Relaxed crystal structures

CaFeSi (P4/nmm), relaxed in r2SCAN:
{"group": "P4/nmm", "origin": 2, "cell": {"a": 4.133, "c": 6.747}, "sites": [["Ca", "2c", 0.25, 0.25, 0.3273], ["Fe", "2a", 0.75, 0.25, 0], ["Si", "2c", 0.25, 0.25, 0.8124]]}

CaFeSi (Pm), no spin, relaxed in r2SCAN:
{"group": "Pm", "cell": {"a": 12.123, "b": 12.055, "c": 6.842, "beta": 90.1}, "sites": [["Ca", "1a", 0.0833, 0, 0.325], ["Ca", "1a", 0.4207, 0, 0.3202], ["Ca", "1a", 0.7514, 0, 0.3135], ["Ca", "2c", 0.0822, 0.3353, 0.3137], ["Ca", "2c", 0.4196, 0.3356, 0.3108], ["Ca", "2c", 0.7512, 0.3341, 0.3103], ["Ca", "1b", 0.2505, 0.5, 0.6837], ["Ca", "1b", 0.5841, 0.5, 0.6856], ["Ca", "1b", 0.9178, 0.5, 0.6858], ["Ca", "2c", 0.2501, 0.167, 0.6711], ["Ca", "2c", 0.5876, 0.1688, 0.6804], ["Ca", "2c", 0.9182, 0.1634, 0.6817], ["Si", "1a", 0.2593, 0, -0.0133], ["Fe", "1a", 0.585, 0, -0.0034], ["Fe", "1a", 0.921, 0, -0.0007], ["Fe", "2c", 0.2505, 0.3319, -0.0019], ["Fe", "2c", 0.584, 0.3324, -0.0043], ["Fe", "2c", 0.9188, 0.3313, -0.003], ["Fe", "1b", 0.0847, 0.5, -0.002], ["Fe", "1b", 0.417, 0.5, -0.0045], ["Fe", "1b", 0.7511, 0.5, -0.0048], ["Fe", "2c", 0.0849, 0.159, -0.0033], ["Fe", "2c", 0.4139, 0.1615, -0.0056], ["Fe", "2c", 0.751, 0.1662, 0.0015], ["Fe", "1a", 0.0879, 0, 0.8534], ["Si", "1a", 0.431, 0, 0.8139], ["Si", "1a", 0.7516, 0, 0.8443], ["Si", "2c", 0.0849, 0.3318, 0.8416], ["Si", "2c", 0.4165, 0.331, 0.8425], ["Si", "2c", 0.7517, 0.332, 0.8428], ["Si", "1b", 0.2509, 0.5, 0.1523], ["Si", "1b", 0.5843, 0.5, 0.1491], ["Si", "1b", 0.9177, 0.5, 0.1506], ["Si", "2c", 0.2513, 0.1728, 0.1726], ["Si", "2c", 0.5825, 0.1662, 0.1521], ["Si", "2c", 0.9171, 0.1663, 0.1604]]}

Hf6Fe16Si7 (Cm), no spin, relaxed in r2SCAN:
{"group": "Cm", "cell": {"a": 13.821, "b": 8.038, "c": 7.946, "beta": 124.9}, "sites": [["Hf", "2a", 0, 0, 0], ["Hf", "2a", 0.4159, 0, 0.4246], ["Hf", "4b", 0.2045, 0.2139, 0.9968], ["Hf", "4b", 0.2074, 0.2098, 0.4186], ["Fe", "2a", 0.0304, 0, 0.6806], ["Fe", "2a", 0.0352, 0, 0.3951], ["Fe", "2a", 0.2066, 0, 0.7045], ["Fe", "2a", 0.3794, 0, 0.7297], ["Fe", "2a", 0.5798, 0, 0.3406], ["Fe", "2a", 0.5849, 0, 0.8277], ["Fe", "2a", 0.8274, 0, 0.5896], ["Fe", "2a", 0.8285, 0, 0.0723], ["Fe", "4b", 0.0308, 0.3503, 0.033], ["Fe", "4b", 0.0873, 0.2519, 0.5901], ["Fe", "4b", 0.3282, 0.2562, 0.8304], ["Fe", "4b", 0.3829, 0.3518, 0.3844], ["Si", "2a", 0.3797, 0, 0.0287], ["Si", "2a", 0.7052, 0, 0.7094], ["Si", "2a", 0.7067, 0, 0.2099], ["Si", "4b", 0.4564, 0.2501, 0.7082], ["Si", "4b", 0.461, 0.2598, 0.2128]]}
